Relaxed point defects in LiNaSc2Hf4S12 (C2/m)

Each is one defect in a periodic cell, named by the atoms that it adds and removes. Nearby atoms may have rearranged, and its site needn't be the most stable one. Unless it was free, the lattice is the bulk crystal's, which may come from another functional.

One S vacancy (Hf12Li3Na3S35Sc6), relaxed in r2SCAN:
59
Lattice="0 -10.9927 0 -9.5521 16.4891 -0.0004 -2.1014 0 -13.0278" pbc="T T T"
Li -11.609 5.496 -13.025
Li -8.413 0 -12.944
S -4.229 -3.765 -11.412
S -4.229 3.765 -11.412
S -7.187 5.496 -11.368
S -7.349 1.856 -11.293
S -10.554 7.292 -11.256
S -7.349 9.137 -11.293
S -10.474 10.993 -11.306
S -10.554 14.694 -11.256
S -4.003 0 -11.217
Hf -3.201 -2.096 -10.108
Hf -3.201 2.096 -10.108
Sc -9.224 5.496 -10.068
Sc -6.267 0 -9.868
Hf -9.445 9.176 -9.866
Hf -9.445 12.81 -9.866
Sc -3.085 -5.496 -9.814
Hf -6.288 3.664 -9.801
Hf -6.288 7.329 -9.801
S -5.108 -1.841 -8.469
S -5.108 1.841 -8.469
S -2.031 -7.425 -8.448
S -2.031 -3.568 -8.448
S -8.412 3.688 -8.444
S -5.241 5.496 -8.392
S -8.412 7.304 -8.444
S -8.43 10.993 -8.413
Na -10.579 10.993 -6.464
Na -4.371 0 -6.391
Na -7.372 5.496 -6.441
S -3.142 -5.496 -4.503
S -3.205 -1.845 -4.487
S -6.348 0 -4.461
S -3.205 1.845 -4.487
S -6.38 3.633 -4.482
S -9.51 5.496 -4.488
S -6.38 7.36 -4.482
S -9.558 9.141 -4.484
S -9.558 12.845 -4.484
Hf -2.115 -7.337 -3.071
Hf -2.115 -3.656 -3.071
Sc -5.303 5.496 -3.069
Hf -5.306 -1.835 -3.03
Sc -2.117 0 -3.048
Hf -5.306 1.835 -3.03
Hf -8.483 3.659 -3.049
Hf -8.483 7.333 -3.049
Sc -8.494 10.993 -3.025
S -1.034 -9.145 -1.618
S -1.114 -5.496 -1.618
S -4.213 -3.656 -1.625
S -1.034 -1.848 -1.618
S -4.281 0 -1.596
S -7.403 1.849 -1.602
S -4.213 3.656 -1.625
S -7.465 5.496 -1.608
S -7.403 9.143 -1.602
Li -3.211 5.496 -0.134
